Monoclinic SrCaLi2HfSe5 from first principles

SrCaLi2HfSe5 was built from Sr2Cu2HfSe5 (C2/m; itself a constructed crystal) by replacing Cu by Li, then replacing 50% of the Sr by Ca in an ordered pattern.

The DFT code relaxed the cell in HSE06, with the DFT code's soft PAW datasets, plane waves to 420 eV, Gaussian smearing of 0.02 eV, and energies, forces and stresses corrected to twice the k-points along each axis by r2SCAN's change. A copy was also relaxed with r2SCAN and the machine-learned potential MACE-MPA-0+D3(BJ).

Computing times, on virtual CPUs of a shared AMD EPYC server
Method | k-points | One run
HSE06 | 4×4×4 | 2.8 min on 2 CPUs
r2SCAN | 7×7×7 | 3.6 min on 2 CPUs
r2SCAN+D3(BJ) | 7×7×7 | 2.9 min on 1 CPU
MACE-MPA-0+D3(BJ) | n/a | under 1 s on 1 CPU
One run is the wall time to compute the 10-atom cell from scratch, at fixed geometry with those k-points, plus any analysis of its bands, orbitals and charges, which differs between methods. Semilocal runs correct the energies, forces and stresses of HSE06 for a coarse k-mesh, and a single run's time leaves them out.

The HSE06 k-mesh is coarse, which can put its gap about 0.05 eV off.

The crystal is monoclinic (Cm). Its primitive cell in POSCAR format:
SrCaLi2HfSe5
1.0
-3.982 0 0
1.991 6.779 0.0548
1.991 1.5074 -8.7136
Li Se Ca Sr Hf
2 5 1 1 1
Direct
0.5945 0.8419 0.3472
0.3649 0.1351 0.5947
0.4979 0.5 0.4957
0.8352 0.9493 0.7212
0.1826 0.0668 0.2985
0.6168 0.2813 0.9524
0.4008 0.729 0.0726
0.8365 0.4013 0.2716
0.1645 0.5902 0.7387
0.0062 0.0051 0.0073

Property | HSE06 | r2SCAN | MACE-MPA-0+D3(BJ)
Band gap (eV) | 1.48 | 1.04 | n/a
Formation energy (eV/atom) | −1.737 | −1.804 | −1.647
Volume per atom (Å³) | 23.55 | 23.56 | 22.63
Bulk modulus (GPa) | n/a | n/a | 51
Harmonic-mean electron mass (m_e) | n/a | 0.433 | n/a
Harmonic-mean hole mass (m_e) | n/a | 0.47 | n/a

In HSE06 the gap is indirect. PBEsol in a DFT program disagrees on the band gap, giving 0.51 eV. The hybrid DD-RSH-CAM in a DFT program has no result, as it needs a permittivity, and no sound one was reached.

At 0 K, HSE06 finds no imaginary vibration at the zone centre.